Relaxed structures from a DFT study of a vacancy of Ge in GeO2 (P3121)

They can include metastable forms, forms that only their symmetry keeps from distorting, and reference structures, such as a clean host or a free molecule. Many lattices were held, and may come from another functional. Learned potentials proposed many of the starting structures, and made any amorphous part.

A supercell with the defect (41 Ge and 84 O atoms, charge -1, net moment 1 μB), relaxed in HSE06:
125
Lattice="-2.4936 4.3191 -11.3491 12.4682 -4.3191 0 -9.9746 -8.6383 0" pbc="T T T"
Ge 3.901 -1.966 -11.331
Ge -1.191 -1.856 -11.31
O 0.76 -4.71 -10.829
O -6.704 -0.484 -10.801
O 3.318 -0.419 -10.812
O -1.881 -0.338 -10.818
O -8.899 -4.663 -10.669
O -4.071 -5.056 -10.572
O 6.786 0.741 -10.434
O 8.685 -1.598 -10.217
O 1.102 1.224 -10.087
O 1.279 -7.342 -10.023
O -6.152 -3.126 -10.038
O -1.305 -2.991 -9.985
O 3.774 -3.04 -9.964
O -4.169 1.356 -9.915
Ge -10.11 -4.299 -9.497
Ge -0.275 -4.301 -9.485
Ge 2.198 0.025 -9.541
Ge -2.864 0.189 -9.478
Ge -5.178 -4.41 -9.408
Ge 4.767 -4.363 -9.448
Ge 7.533 -0.444 -9.432
O -1.264 -5.648 -8.989
O 1.222 -1.327 -9.011
O 3.722 -5.653 -8.945
O -3.827 -1.17 -8.934
O -1.213 3.101 -8.932
O -6.266 -5.622 -8.836
O 6.193 -1.337 -8.789
O -1.576 -8.317 -8.124
O 0.69 -3.883 -8.091
O -4.213 -3.832 -8.076
O 3.141 0.405 -8.11
O -1.844 0.564 -8.118
O 5.724 -3.993 -8.034
O -9.288 -3.872 -8.002
Ge -1.1 -6.725 -7.626
Ge -3.644 -2.267 -7.589
Ge 1.345 -2.344 -7.611
Ge -1.131 2.053 -7.57
Ge -6.16 -6.752 -7.526
Ge 3.854 -6.676 -7.535
Ge 6.33 -2.468 -7.474
O -4.499 -7 -7.06
O 0.539 -6.847 -7.068
O 2.986 -2.579 -7.09
O -2.001 -2.501 -7.059
O -6.967 -2.593 -7.038
O 7.99 -2.645 -6.988
O 0.479 1.731 -6.999
O -1.999 -6.111 -6.263
O 0.493 -10.269 -6.193
O 3.019 -5.97 -6.176
O -4.489 -1.666 -6.186
O 0.51 -1.678 -6.227
O -6.969 -6.114 -6.125
O 5.481 -1.801 -6.114
Ge -3.627 -6.331 -5.703
Ge 1.371 -6.206 -5.683
Ge 6.342 -6.246 -5.662
Ge 3.811 -1.982 -5.677
Ge -1.123 -1.902 -5.679
Ge -8.624 -6.281 -5.628
Ge 8.851 -1.936 -5.643
O -4.242 -4.782 -5.2
O 0.747 -4.675 -5.156
O -1.811 -9.067 -5.131
O 3.326 -9.022 -5.113
O 5.695 -4.734 -5.133
O -1.722 -0.364 -5.138
O 3.248 -0.424 -5.149
O 3.629 -3.107 -4.375
O -8.778 -7.373 -4.277
O -3.764 -7.341 -4.292
O 1.239 -7.299 -4.328
O -6.239 -3.033 -4.318
O -1.246 -2.963 -4.293
O 8.744 -2.984 -4.259
Ge 2.282 -8.577 -3.789
Ge -5.231 -4.356 -3.829
Ge -0.201 -4.252 -3.754
Ge 9.753 -4.299 -3.754
Ge 2.25 -0.024 -3.769
Ge -2.771 -8.658 -3.729
Ge 4.737 -4.283 -3.728
O 1.292 -9.934 -3.348
O -6.255 -5.649 -3.286
O -1.247 -5.56 -3.276
O 8.731 -5.621 -3.279
O 1.286 -1.371 -3.258
O 3.729 -5.609 -3.221
O 6.171 -1.273 -3.149
O -4.247 -3.93 -2.454
O 5.888 -3.929 -2.48
O -6.734 -8.229 -2.399
O -1.717 -8.192 -2.417
O 3.196 -8.169 -2.364
O 0.792 -3.896 -2.376
O 10.741 -3.872 -2.385
Ge 1.435 -10.965 -1.954
Ge 1.726 -2.478 -1.955
Ge -6.102 -6.694 -1.896
Ge -1.108 -6.645 -1.921
Ge -3.604 -2.402 -1.932
Ge 3.825 -6.636 -1.823
O 3.453 -2.799 -1.764
Ge 6.272 -2.375 -1.774
O -1.89 -2.608 -1.522
O 3.063 -11.197 -1.404
O -4.455 -6.926 -1.399
O 0.525 -6.849 -1.372
O 5.464 -6.917 -1.314
O 7.954 -2.609 -1.336
O 0.553 -10.258 -0.636
O 8.047 -6.13 -0.516
O -6.936 -5.989 -0.537
O -1.966 -6.044 -0.531
O 2.956 -5.954 -0.471
O 1.71 -1.814 -0.355
O 5.407 -1.793 -0.407
Ge 3.601 -1.963 -0.117
Ge -0.988 -10.788 -0.026
Ge 3.895 -10.56 -0.008
Ge -3.594 -6.326 -0.009
